Relaxed point defects in La2Ti3O9 (C2/m)

Each is one defect in a periodic cell, named by the atoms that it adds and removes. Nearby atoms may have rearranged, and its site needn't be the most stable one. Unless it was free, the lattice is the bulk crystal's, which may come from another functional.

One interstitial Cu atom (CuLa12O54Ti18, charge +1), loosely relaxed in r2SCAN:
85
Lattice="-5.4667 0 7.8039 -8.2038 8.1947 -0.0012 -8.2038 -8.1947 -0.0012" pbc="T T T"
O -8.139 -5.334 0.017
O -10.902 -2.851 0.031
O -5.745 -2.805 -0.001
La -8.238 -2.683 0.009
O -2.534 -0.091 0.024
O -8.179 0.132 0.018
O -10.656 2.73 0.019
O -5.497 2.729 0.005
La -8.164 2.766 0.038
O -8.302 5.546 0.003
Ti -5.42 -2.704 1.826
Ti -13.619 0.049 1.817
Ti -11.004 2.758 1.84
O -9.402 -6.983 1.926
Ti -8.207 -5.43 1.916
Ti -11.001 -2.7 1.92
O -9.463 -1.471 1.905
Ti -8.199 0.025 1.916
Ti -2.789 0.004 1.857
Ti -5.404 2.743 1.9
Ti -8.194 5.505 1.885
O -15.204 -1.188 1.97
O -6.947 1.5 2.001
O -12.308 4.116 1.982
O -6.819 4.134 1.962
O -9.605 -4.124 2.146
O -6.943 -3.97 2.141
O -12.339 -1.37 2.092
O -6.829 -1.349 2.079
O -14.986 1.425 2.072
O -4.078 1.406 2.103
O -9.455 3.991 2.102
O -4.126 -1.329 2.172
O -12.288 1.357 2.192
O -9.589 1.366 2.224
O -9.625 6.781 2.251
O -12.307 -4.083 2.426
O -10.925 -8.006 3.915
La -10.903 -5.472 3.949
O -16.213 -2.743 3.924
La -13.675 -2.685 3.905
La -8.202 -2.682 3.944
O -10.829 -2.49 3.916
O -13.763 -0.107 3.928
O -8.181 -0.072 3.909
La -10.929 0.005 3.883
La -5.469 0.016 3.906
La -16.399 0.066 3.882
O -16.454 2.618 3.91
O -5.64 2.621 3.925
La -8.161 2.742 3.928
La -13.705 2.79 3.862
O -11.08 2.911 3.92
O -13.579 5.376 3.907
La -10.965 5.488 3.868
O -12.264 -4.134 5.545
O -17.786 -1.366 5.567
O -9.548 1.405 5.573
O -9.57 4.122 5.623
O -9.573 -4.08 5.661
O -6.74 -1.254 5.716
O -12.233 1.287 5.661
O -15.087 4.154 5.664
O -12.294 6.819 5.683
O -12.411 -6.926 5.808
O -14.899 -3.941 5.837
O -12.479 -1.523 5.832
O -9.597 -1.322 5.813
O -17.733 1.369 5.808
O -14.875 1.541 5.757
Ti -10.926 2.701 5.831
Ti -13.66 -5.425 5.915
Ti -16.423 -2.637 5.878
O -15.095 -1.299 5.925
Ti -19.055 0.031 5.943
Ti -13.677 0.043 5.91
O -6.84 1.379 5.86
O -12.473 3.935 5.939
Ti -13.674 5.484 5.888
Ti -10.878 -2.705 5.967
Ti -8.26 0.024 5.992
Ti -16.445 2.776 5.979
Cu -9.552 4.021 7.689
La -13.656 -8.144 7.771
O -19.316 -0.011 7.792

One interstitial Cu atom (CuLa12O54Ti18, charge +3), loosely relaxed in r2SCAN:
85
Lattice="-5.4667 0 7.8039 -8.2038 8.1947 -0.0012 -8.2038 -8.1947 -0.0012" pbc="T T T"
La -8.14 -2.753 0.015
O -2.674 -0.009 0.016
La -8.167 2.725 0.033
Cu -11.101 -0.496 0.663
O -11.887 0.939 1.593
O -12.326 -1.435 1.682
O -9.511 -3.999 1.809
Ti -5.401 -2.77 1.847
Ti -13.718 0.001 1.847
Ti -5.451 2.695 1.84
Ti -8.183 -5.485 1.914
Ti -10.971 -2.876 1.943
O -6.955 -1.465 1.937
Ti -2.834 0.014 1.894
O -6.758 1.291 1.867
Ti -10.963 2.745 1.859
Ti -8.251 5.447 1.914
O -9.495 -6.889 1.979
O -6.908 -4.048 2.046
Ti -8.2 -0.008 1.961
O -9.326 1.585 2.041
O -7.006 3.946 1.976
O -9.446 6.916 1.97
O -12.334 -4.116 2.097
O -14.992 -1.369 2.146
O -4.092 -1.405 2.137
O -12.4 3.959 2.079
O -14.996 1.365 2.177
O -9.665 4.143 2.172
O -9.618 -1.289 2.252
O -4.085 1.388 2.275
O -8.369 -5.371 3.846
O -11.033 -2.755 3.835
O -13.362 0.088 3.789
O -11.159 2.467 3.807
La -13.715 -2.794 3.94
O -5.554 -2.69 3.869
O -19.011 -0.086 3.878
La -16.489 0.014 3.949
La -5.516 -0.02 3.888
O -8.053 0.076 3.889
La -8.195 2.714 3.938
La -13.691 2.77 3.948
O -5.696 2.829 3.913
O -8.19 5.433 3.913
La -10.983 5.512 3.946
La -10.948 -5.495 3.982
La -8.156 -2.731 3.956
La -10.952 -0.01 3.96
O -12.336 -6.83 5.525
O -15.042 -1.339 5.49
O -15.086 1.375 5.538
O -9.604 -1.358 5.581
O -9.612 1.356 5.634
O -12.287 4.12 5.628
O -9.564 4.077 5.594
O -12.342 -4.06 5.712
O -9.563 -4.063 5.689
O -17.806 1.377 5.748
O -14.958 4.007 5.702
O -12.408 6.918 5.7
O -17.815 -1.365 5.781
O -12.408 -1.411 5.792
O -6.842 -1.343 5.8
Ti -13.685 -5.485 5.932
Ti -16.48 -2.707 5.911
Ti -13.721 0.001 5.912
O -6.78 1.29 5.858
Ti -13.687 5.467 5.913
O -14.987 -3.969 5.975
Ti -10.875 -2.752 5.987
Ti -19.152 0.02 5.986
Ti -8.32 -0.007 6.003
O -12.47 1.487 5.955
Ti -16.474 2.727 5.988
Ti -10.901 2.74 5.978
O -13.543 -5.572 7.79
O -11.102 -2.754 7.792
O -16.122 -2.211 7.801
O -14.066 -0.076 7.781
La -5.621 -0.019 7.802
O -19.536 0.085 7.776
O -16.107 2.739 7.777
O -11.04 2.83 7.787
O -13.665 5.417 7.801

One interstitial Cu atom (CuLa12O54Ti18, charge +2, atomic moments summing to 1 μB), loosely relaxed in r2SCAN:
85
Lattice="-5.4667 0 7.8039 -8.2038 8.1947 -0.0012 -8.2038 -8.1947 -0.0012" pbc="T T T"
La -8.202 -8.148 0.026
O -8.268 -5.337 0.008
O -10.804 -2.866 0.017
O -13.867 -0.083 0.003
O -2.543 -0.002 0.011
O -8.21 0.119 0.008
O -10.786 2.662 0.021
O -5.583 2.819 -0.002
O -8.14 5.556 0.018
Cu -12.293 -4.115 0.054
Ti -5.391 -2.697 1.834
Ti -13.614 0.044 1.833
Ti -10.998 2.746 1.844
Ti -8.218 -5.421 1.914
Ti -10.935 -2.646 1.949
Ti -8.194 0.019 1.917
Ti -2.807 0.023 1.859
Ti -5.479 2.686 1.935
O -9.431 3.96 1.924
Ti -8.191 5.485 1.894
O -9.484 -6.91 2.01
O -12.299 -4.086 1.998
O -6.937 -3.985 2.022
O -9.449 -1.483 1.953
O -6.825 -1.357 1.962
O -15.061 1.358 1.984
O -4.138 1.35 2.032
O -6.976 1.516 2.031
O -15.119 -1.279 2.127
O -12.284 -1.313 2.065
O -12.295 4.114 2.128
O -6.815 4.134 2.14
O -4.087 -1.371 2.21
O -9.614 1.328 2.22
O -9.561 6.835 2.177
O -9.581 -4.104 2.255
O -12.32 1.406 2.26
O -10.974 -8.002 3.913
O -13.596 -5.516 3.887
La -10.942 -5.464 3.906
O -5.583 -2.769 3.913
La -13.655 -2.681 3.856
O -11.039 -2.595 3.893
O -13.727 -0.051 3.93
O -8.12 -0.114 3.889
La -10.93 -0.002 3.899
La -5.455 -0.009 3.928
La -16.411 0.083 3.897
O -16.297 2.642 3.914
La -13.732 2.776 3.853
La -8.21 2.759 3.947
O -10.838 2.976 3.947
O -8.286 5.343 3.948
La -10.931 5.519 3.888
La -8.144 -2.702 3.951
O -9.569 -4.084 5.554
O -17.765 -1.321 5.613
O -12.244 1.319 5.634
O -9.571 1.359 5.596
O -12.251 6.77 5.608
O -12.265 -4.137 5.679
O -14.901 -3.94 5.708
O -9.568 -1.359 5.696
O -17.795 1.407 5.73
O -6.879 1.434 5.708
O -15.073 -1.315 5.793
O -6.683 -1.198 5.823
O -14.882 1.54 5.809
Ti -10.936 2.68 5.848
O -12.481 3.938 5.808
O -15.091 4.161 5.837
O -12.476 -6.986 5.885
Ti -13.676 -5.427 5.921
Ti -16.413 -2.62 5.882
O -12.451 -1.504 5.862
Ti -13.673 0.038 5.903
O -9.568 4.112 5.945
Ti -13.656 5.493 5.902
Ti -10.864 -2.73 5.962
Ti -19.08 0.028 5.96
Ti -8.25 0.026 5.98
Ti -16.471 2.774 5.971
O -11.082 -2.793 7.795
La -13.604 -2.698 7.795
La -13.716 2.791 7.79

One interstitial H atom (HLa12O54Ti18, charge +1), loosely relaxed in r2SCAN:
85
Lattice="-5.4667 0 7.8039 -8.2038 8.1947 -0.0012 -8.2038 -8.1947 -0.0012" pbc="T T T"
O -5.631 -2.776 0.001
O -10.72 -2.664 0.016
O -2.682 -0.044 0.016
O -10.661 2.796 0.022
La -8.249 8.117 0.001
La -8.141 2.643 0.064
H -10.285 -6.065 0.959
O -9.819 -6.533 1.671
Ti -13.608 -0.076 1.841
Ti -8.074 -5.448 1.93
O -9.322 -3.848 1.944
Ti -10.952 -2.761 1.893
Ti -5.388 -2.783 1.857
O -7 -1.551 1.945
Ti -2.829 -0.083 1.901
Ti -8.206 -0.048 1.923
O -6.861 1.375 1.938
Ti -11 2.697 1.87
Ti -5.382 2.679 1.85
Ti -8.19 5.426 1.932
O -9.367 7.076 1.932
O -15.292 1.148 2.004
O -12.345 1.381 1.975
O -6.921 4.004 2.035
O -12.226 -4.173 2.09
O -9.464 1.491 2.056
O -6.716 -4.21 2.157
O -14.975 -1.424 2.156
O -12.306 -1.387 2.159
O -4.079 -1.402 2.178
O -9.632 -1.265 2.225
O -4.156 1.303 2.216
O -12.272 4.119 2.214
O -9.582 4.141 2.167
O -8.386 -5.594 3.826
O -18.881 0.071 3.824
O -10.916 -2.86 3.888
La -13.657 -2.79 3.872
O -16.43 -2.689 3.905
La -8.187 -2.746 3.935
O -5.581 -2.612 3.882
La -10.954 -0.015 3.9
O -8.025 0.049 3.9
La -5.507 -0.021 3.93
O -13.616 0.144 3.891
O -11.005 2.581 3.907
La -13.593 2.683 3.937
La -8.179 2.711 3.924
O -5.585 2.761 3.892
La -10.928 -5.501 3.98
La -16.35 -0.062 4.004
La -10.914 5.42 3.98
O -12.306 -6.852 5.611
O -9.562 -1.372 5.581
O -14.978 4.025 5.634
O -12.295 4.104 5.63
O -9.545 4.065 5.643
O -12.334 6.903 5.637
O -9.532 -4.102 5.712
O -12.347 -4.032 5.721
O -17.781 -1.39 5.736
O -14.973 -1.422 5.686
O -12.31 -1.38 5.68
O -9.561 1.344 5.668
O -15.024 1.399 5.724
O -14.996 -4.049 5.771
O -6.787 -1.32 5.841
O -17.772 1.361 5.829
Ti -13.666 -5.489 5.923
Ti -13.646 -0.027 5.913
O -6.757 1.301 5.886
O -12.4 1.476 5.905
Ti -13.679 5.429 5.887
Ti -16.46 -2.756 6.003
Ti -10.848 -2.778 5.955
Ti -19.073 -0.019 5.989
Ti -8.273 -0.038 6.007
Ti -16.451 2.682 6.027
Ti -10.85 2.698 5.973
O -13.571 -5.379 7.787
La -13.655 -2.765 7.766
O -19.412 -0.05 7.796
O -13.743 -0.055 7.799
O -11.064 2.803 7.801
O -13.634 5.438 7.786

One interstitial H atom (HLa12O54Ti18, charge -1), loosely relaxed in r2SCAN:
85
Lattice="-5.4667 0 7.8039 -8.2038 8.1947 -0.0012 -8.2038 -8.1947 -0.0012" pbc="T T T"
O -10.602 -2.817 0.019
La -8.114 -2.637 0.02
O -14.357 -0.68 -0.001
O -8.231 0.04 0.003
O -2.641 -0.017 0.017
La -0.152 0.11 0.024
H -12.745 0.686 0.024
O -10.799 2.667 0.009
O -5.708 2.759 0.008
O -8.092 5.435 0.014
Ti -13.586 0.033 1.576
Ti -5.389 -2.714 1.831
O -15.013 1.3 1.827
Ti -5.411 2.776 1.839
Ti -8.214 -5.419 1.911
Ti -10.974 -2.718 1.86
O -6.79 -1.356 1.944
O -12.263 -1.337 1.942
Ti -8.18 0.034 1.913
Ti -2.831 0.011 1.916
Ti -10.987 2.738 1.873
O -9.348 3.877 1.897
Ti -8.179 5.495 1.923
O -9.463 -6.924 1.992
O -6.936 -3.99 1.956
O -9.407 -1.529 2.042
O -4.134 1.344 2.045
O -6.981 1.522 2.021
O -9.55 6.809 2.042
O -12.261 4.126 2.132
O -12.271 -4.111 2.161
O -4.092 -1.388 2.247
O -9.615 1.271 2.193
O -12.292 1.419 2.244
O -6.754 4.12 2.233
O -9.583 -4.153 2.307
O -15.102 -1.348 2.277
O -10.869 -8.076 3.88
La -10.96 -5.534 3.938
O -5.634 -2.83 3.878
La -8.137 -2.702 3.917
La -13.638 -2.642 3.851
O -11.057 -2.52 3.895
O -8.042 -0.091 3.907
La -16.435 0.008 3.942
O -13.604 -0.04 3.904
La -10.966 0.016 3.862
La -5.444 0.01 3.942
O -5.382 2.523 3.936
O -16.183 2.596 3.861
La -13.665 2.728 3.871
La -8.207 2.783 3.917
O -10.805 2.917 3.912
O -8.406 5.366 3.932
La -10.92 5.495 3.954
O -9.529 -4.09 5.496
O -12.289 6.769 5.483
O -14.934 -4.019 5.616
O -9.556 1.355 5.601
O -12.252 -4.144 5.665
O -15.04 -1.382 5.674
O -9.552 -1.368 5.673
O -17.747 1.414 5.653
O -12.262 1.353 5.667
O -12.374 3.986 5.722
O -17.755 -1.334 5.773
O -6.723 -1.292 5.841
O -6.795 1.332 5.817
O -14.924 1.449 5.792
O -15.002 4.066 5.829
Ti -13.671 -5.412 5.897
Ti -10.852 -2.73 5.919
O -12.415 -1.505 5.899
Ti -13.646 0.027 5.859
O -9.535 4.086 5.885
Ti -13.646 5.49 5.923
O -12.335 -6.973 5.981
Ti -16.457 -2.696 5.995
Ti -8.28 0.023 5.983
Ti -16.451 2.739 5.975
Ti -10.853 2.765 5.955
Ti -19.051 0.022 6.245
O -13.762 -5.318 7.799
O -11.01 -2.809 7.773
La -13.694 2.761 7.764

One interstitial H atom (HLa12O54Ti18, atomic moments summing to 0.5 μB), loosely relaxed in r2SCAN:
85
Lattice="-5.4667 0 7.8039 -8.2038 8.1947 -0.0012 -8.2038 -8.1947 -0.0012" pbc="T T T"
La -8.238 -8.137 0.011
O -8.234 -5.379 0.004
O -10.706 -2.796 0.023
La -8.175 -2.684 0.002
H -11.106 -0.024 0.04
O -2.581 -0.042 0.025
O -8.234 0.079 0.001
O -10.777 2.661 0.022
O -8.164 5.548 0.004
Ti -5.412 -2.716 1.828
Ti -13.622 0.009 1.817
Ti -5.424 2.747 1.824
Ti -8.21 -5.445 1.915
Ti -11.003 -2.736 1.865
Ti -8.211 0.016 1.912
Ti -2.815 0.001 1.877
Ti -11.008 2.73 1.874
O -9.432 3.944 1.939
Ti -8.199 5.48 1.914
O -9.472 -6.943 1.987
O -6.961 -3.979 2.004
O -9.455 -1.502 2.023
O -12.321 -1.362 2.049
O -6.831 -1.357 1.977
O -15.055 1.358 2.017
O -6.981 1.501 2.029
O -15.142 -1.267 2.092
O -4.134 1.356 2.087
O -12.312 4.108 2.109
O -6.812 4.12 2.069
O -12.31 -4.11 2.186
O -9.608 -4.126 2.235
O -4.111 -1.375 2.241
O -9.623 1.312 2.21
O -12.335 1.376 2.212
O -9.59 6.811 2.151
O -10.913 -8.036 3.907
La -10.957 -5.479 3.905
O -5.609 -2.807 3.903
La -13.686 -2.712 3.877
La -8.184 -2.718 3.919
O -11.002 -2.572 3.91
O -13.699 -0.069 3.903
O -8.104 -0.082 3.908
La -16.406 0.017 3.936
La -10.952 -0.017 3.894
La -5.505 0.012 3.893
O -5.519 2.638 3.906
O -16.323 2.661 3.907
La -8.202 2.75 3.928
La -13.701 2.755 3.886
O -10.903 2.902 3.903
O -8.235 5.37 3.905
La -10.926 5.455 3.919
O -12.288 -4.133 5.644
O -9.566 -4.095 5.58
O -17.776 -1.368 5.636
O -12.296 1.351 5.619
O -9.583 1.351 5.596
O -12.28 6.792 5.572
O -14.941 -3.987 5.728
O -15.057 -1.364 5.745
O -9.568 -1.367 5.701
O -17.794 1.384 5.735
O -12.445 -6.971 5.818
O -6.718 -1.242 5.812
O -6.864 1.376 5.807
O -14.948 1.469 5.761
O -12.419 3.98 5.784
O -15.041 4.09 5.836
O -9.565 4.098 5.777
Ti -13.692 -5.446 5.896
Ti -10.875 -2.733 5.936
O -12.436 -1.492 5.861
Ti -19.093 -0.002 5.948
Ti -13.682 0.017 5.888
Ti -10.876 2.74 5.945
Ti -13.679 5.485 5.9
Ti -16.468 -2.719 5.992
Ti -8.278 0.016 5.985
Ti -16.478 2.742 5.987
O -11.096 -2.793 7.787
O -19.385 -0.076 7.79
O -11.156 2.692 7.79
La -13.692 2.769 7.794

Cr in place of one Ti atom (CrLa12O54Ti17, charge +2), loosely relaxed in r2SCAN:
84
Lattice="-5.4667 0 7.8039 -8.2038 8.1947 -0.0012 -8.2038 -8.1947 -0.0012" pbc="T T T"
O -8.223 -5.437 0.001
O -2.447 -0.042 0.024
O -10.767 2.744 0.003
La -8.218 2.93 0.041
O -8.261 5.49 0.014
Ti -5.414 -2.695 1.796
Ti -13.589 0.03 1.766
Ti -11.014 2.747 1.833
Ti -5.406 2.743 1.797
Ti -8.202 -5.441 1.893
Ti -11.009 -2.715 1.857
O -9.412 -1.512 1.857
Ti -2.785 0.019 1.854
Ti -8.196 5.515 1.922
O -15.101 -1.29 2.003
Ti -8.213 0.02 1.999
O -15.042 1.321 1.981
O -9.521 1.394 2.01
O -4.08 1.388 2.048
O -6.923 4.008 1.979
O -9.469 -6.942 2.071
O -6.939 -4.008 2.055
O -6.808 -1.375 2.085
O -4.079 -1.383 2.131
O -12.297 -1.34 2.138
O -6.877 1.385 2.082
O -9.538 4.04 2.115
O -12.332 4.074 2.101
O -9.587 -4.151 2.185
O -12.337 -4.07 2.164
O -12.3 1.352 2.193
O -9.564 6.826 2.243
La -13.693 2.785 3.824
La -10.957 5.466 3.846
O -11.049 -8.088 3.922
La -10.955 -5.459 3.859
O -16.236 -2.783 3.932
La -13.676 -2.681 3.888
La -8.21 -2.691 3.905
O -10.839 -2.57 3.865
O -8.312 -0.079 3.874
La -16.375 0.03 3.881
La -10.988 0.005 3.944
La -5.447 0.034 3.855
O -10.962 2.727 3.948
O -5.505 2.678 3.889
La -8.178 2.755 3.914
O -13.654 5.382 3.908
O -13.804 -0.044 3.991
O -16.255 2.606 3.951
O -12.272 -4.137 5.608
O -9.581 -4.08 5.59
O -17.717 -1.352 5.571
O -12.397 -1.49 5.731
O -6.751 -1.279 5.683
O -12.411 1.174 5.677
O -9.604 1.344 5.693
O -17.769 1.384 5.683
O -6.876 1.367 5.684
O -9.573 4.117 5.717
O -12.268 6.761 5.721
O -12.456 -6.981 5.849
O -14.91 -3.954 5.81
O -9.552 -1.362 5.784
O -12.44 3.891 5.816
O -15.01 4.017 5.784
Ti -13.648 -5.433 5.865
Ti -10.909 -2.648 5.936
O -14.927 -1.286 5.855
Ti -19.039 0.016 5.897
O -14.946 1.334 5.92
Ti -10.848 2.775 5.937
Ti -13.668 5.508 5.859
Ti -16.479 -2.74 5.966
Ti -8.264 0.037 6.022
Cr -13.784 0.115 5.971
Ti -16.544 2.858 5.96
O -13.566 -0.028 7.666
La -13.6 -8.12 7.787
O -16.25 -2.766 7.794
O -11.166 -2.773 7.782
La -13.682 -2.687 7.764
O -19.262 -0.039 7.77
O -11.176 2.634 7.777

Cr in place of one Ti atom (CrLa12O54Ti17, atomic moments summing to 1.8 μB), loosely relaxed in r2SCAN:
84
Lattice="-5.4667 0 7.8039 -8.2038 8.1947 -0.0012 -8.2038 -8.1947 -0.0012" pbc="T T T"
O -8.275 -5.598 -0.002
O -10.686 -2.719 0.011
O -2.545 0.097 0.006
Ti -10.999 -2.733 1.835
Ti -5.394 -2.743 1.807
Ti -13.627 -0.028 1.778
Ti -11.019 2.716 1.848
Ti -5.42 2.732 1.808
Ti -8.199 -5.466 1.876
O -6.849 -4.088 1.944
Ti -8.214 -0.004 1.901
Ti -2.786 0.005 1.854
O -9.458 1.485 1.921
Ti -8.202 5.436 1.877
O -9.417 6.984 1.907
O -12.309 -4.098 2.013
O -6.945 -1.457 1.972
O -6.83 1.375 2.021
O -9.492 -4.004 2.101
O -15 -1.377 2.061
O -4.089 -1.381 2.081
O -15.144 1.242 2.056
O -12.329 1.363 2.085
O -6.93 4.006 2.112
O -9.595 4.135 2.123
O -9.601 -6.782 2.24
O -12.301 -1.35 2.16
O -9.589 -1.355 2.199
O -4.11 1.358 2.175
O -12.317 4.093 2.226
O -13.64 -5.383 3.896
La -10.956 -5.442 3.862
O -11.081 -2.854 3.937
La -13.694 -2.746 3.875
La -8.162 -2.734 3.892
O -16.447 -2.612 3.892
O -5.611 -2.648 3.88
La -16.38 -0.034 3.906
La -10.979 0.014 3.923
La -5.48 -0.005 3.866
O -8.145 0.084 3.873
O -10.866 2.554 3.88
La -13.686 2.705 3.879
La -8.209 2.712 3.915
O -16.235 2.809 3.926
La -10.901 5.467 3.893
O -10.914 8.001 3.897
O -13.686 0.059 3.97
O -12.246 4.161 5.529
O -12.277 -6.795 5.626
O -9.568 -1.365 5.558
O -17.775 1.382 5.558
O -9.563 4.094 5.63
O -15.084 -4.143 5.69
O -9.554 -4.094 5.67
O -14.9 -1.523 5.748
O -12.305 -1.284 5.727
O -6.723 1.235 5.727
O -9.578 1.349 5.747
O -17.759 -1.362 5.794
O -6.86 -1.39 5.807
O -15.045 1.29 5.813
O -12.457 1.533 5.799
O -14.878 3.944 5.827
O -12.439 6.968 5.784
Ti -13.671 -5.455 5.874
O -12.456 -3.953 5.901
Ti -10.859 -2.72 5.914
Ti -19.074 0.002 5.9
Cr -13.685 -0.001 5.866
Ti -16.468 2.715 5.944
Ti -10.883 2.74 5.935
Ti -13.669 5.443 5.879
Ti -16.447 -2.735 5.964
Ti -8.26 0 5.971
La -13.622 -2.656 7.748
O -11.057 -2.666 7.774
O -13.692 -0.058 7.754
O -19.343 0.046 7.771
La -13.705 2.624 7.756
O -16.267 2.773 7.8
O -11.175 2.829 7.778
O -13.596 5.392 7.788
La -13.678 8.155 7.76

Cr in place of one Ti atom (CrLa12O54Ti17, charge -2, atomic moments summing to 1.8 μB), loosely relaxed in r2SCAN:
84
Lattice="-5.4667 0 7.8039 -8.2038 8.1947 -0.0012 -8.2038 -8.1947 -0.0012" pbc="T T T"
O -8.242 -5.584 -0.002
O -10.67 -2.685 0.013
O -8.26 -0.064 0.013
O -2.583 0.113 0.008
O -10.775 2.803 0.01
Ti -5.41 -2.737 1.827
Ti -13.633 -0.009 1.828
Ti -5.427 2.741 1.827
Ti -8.202 -5.446 1.898
Ti -10.989 -2.719 1.855
Ti -8.225 -0.005 1.894
Ti -2.792 0.019 1.865
Ti -11.01 2.738 1.868
Ti -8.198 5.452 1.894
O -9.426 6.981 1.888
O -12.292 -4.108 2.021
O -6.805 -4.127 1.995
O -6.972 -1.493 1.968
O -15.183 1.232 2.049
O -6.855 1.39 1.998
O -9.488 1.474 1.991
O -9.457 -3.973 2.05
O -15.009 -1.387 2.072
O -4.098 -1.37 2.092
O -12.302 -1.349 2.147
O -12.339 1.387 2.055
O -9.615 -6.774 2.223
O -4.123 1.358 2.204
O -6.915 4.029 2.151
O -9.583 4.125 2.171
O -9.609 -1.329 2.267
O -12.307 4.116 2.26
O -13.673 -5.393 3.897
La -10.942 -5.432 3.878
O -11.06 -2.892 3.915
La -13.677 -2.728 3.857
La -8.177 -2.74 3.914
O -16.476 -2.582 3.904
O -5.618 -2.608 3.9
La -16.384 -0.008 3.925
La -11.006 0.018 3.914
La -5.485 -0.001 3.866
O -13.678 0.083 3.911
O -8.074 0.084 3.905
O -10.914 2.559 3.897
La -13.702 2.702 3.873
La -8.216 2.718 3.926
O -16.301 2.819 3.907
La -10.911 5.481 3.894
O -10.881 7.998 3.902
O -9.568 -1.353 5.544
O -12.265 4.168 5.527
O -12.28 -6.79 5.594
O -17.788 1.381 5.589
O -9.568 4.1 5.628
O -15.085 -4.133 5.686
O -9.561 -4.089 5.682
O -14.92 -1.504 5.727
O -12.288 -1.344 5.711
O -9.585 1.357 5.734
O -17.777 -1.357 5.829
O -6.71 1.237 5.769
O -15.076 1.355 5.799
O -12.452 1.53 5.833
O -14.904 3.981 5.788
O -12.448 6.979 5.8
Ti -13.674 -5.449 5.884
O -12.453 -3.968 5.886
Ti -10.879 -2.7 5.914
O -6.867 -1.388 5.869
Ti -19.089 0.01 5.934
Cr -13.686 0.003 5.857
Ti -10.903 2.744 5.933
Ti -13.677 5.448 5.898
Ti -16.451 -2.718 5.969
Ti -8.26 0.001 5.965
Ti -16.458 2.703 5.956
La -13.609 -2.617 7.736
O -11.055 -2.696 7.782
La -5.496 -0.013 7.782
O -19.37 0.063 7.785
La -13.71 2.578 7.768
O -11.181 2.849 7.78
O -13.597 5.346 7.8

Cr in place of one Ti atom (CrLa12O54Ti17, charge -1, atomic moments summing to 2.7 μB), loosely relaxed in r2SCAN:
84
Lattice="-5.4667 0 7.8039 -8.2038 8.1947 -0.0012 -8.2038 -8.1947 -0.0012" pbc="T T T"
O -10.668 -2.703 0.01
O -8.234 -0.065 0.01
O -2.554 0.105 0.006
O -10.795 2.801 0.004
Ti -10.992 -2.733 1.841
Ti -5.395 -2.746 1.817
Ti -13.628 -0.028 1.815
Ti -5.423 2.727 1.814
Ti -8.2 -5.457 1.879
O -6.822 -4.113 1.949
Ti -8.22 -0.014 1.886
Ti -2.782 0.011 1.854
Ti -11.013 2.723 1.852
Ti -8.2 5.435 1.887
O -9.405 6.997 1.892
O -12.296 -4.107 1.982
O -6.954 -1.489 1.979
O -15.183 1.224 2.018
O -12.328 1.379 2.047
O -6.831 1.378 2.03
O -9.456 1.501 1.952
O -9.464 -3.981 2.058
O -14.995 -1.396 2.057
O -12.291 -1.351 2.136
O -4.083 -1.38 2.07
O -6.925 4.009 2.135
O -9.591 4.142 2.145
O -9.616 -6.768 2.23
O -9.598 -1.341 2.233
O -4.116 1.352 2.172
O -12.306 4.104 2.248
O -13.622 -5.376 3.889
La -10.949 -5.442 3.882
O -11.074 -2.898 3.907
La -13.677 -2.743 3.863
La -8.173 -2.747 3.908
O -16.469 -2.593 3.894
O -5.605 -2.627 3.891
La -16.375 -0.018 3.909
La -10.995 0.005 3.93
La -5.485 -0.014 3.866
O -13.685 0.083 3.9
O -8.118 0.081 3.896
O -10.883 2.547 3.885
La -13.7 2.7 3.877
La -8.214 2.703 3.924
O -16.263 2.817 3.897
La -10.902 5.468 3.906
O -10.902 7.993 3.893
O -12.261 4.156 5.528
O -12.292 -6.811 5.617
O -9.559 -1.365 5.552
O -17.788 1.378 5.567
O -9.565 4.094 5.631
O -15.079 -4.136 5.668
O -9.562 -4.098 5.662
O -14.915 -1.51 5.728
O -12.283 -1.349 5.693
O -6.725 1.248 5.728
O -17.765 -1.361 5.809
O -6.846 -1.376 5.839
O -9.587 1.346 5.754
O -15.072 1.354 5.811
O -12.444 1.523 5.809
O -14.899 3.977 5.803
O -12.429 6.959 5.793
Ti -13.671 -5.454 5.879
O -12.448 -3.974 5.907
Ti -10.874 -2.71 5.91
Ti -19.079 -0.002 5.922
Cr -13.682 -0.001 5.851
Ti -16.457 2.694 5.944
Ti -10.896 2.738 5.93
Ti -13.671 5.438 5.887
Ti -16.44 -2.727 5.962
Ti -8.256 -0.002 5.959
La -13.601 -2.62 7.736
O -13.735 -5.597 7.798
O -11.035 -2.687 7.783
O -19.347 0.043 7.78
La -5.473 -0.03 7.768
La -13.712 2.581 7.757
O -11.185 2.827 7.78
O -13.599 5.366 7.797
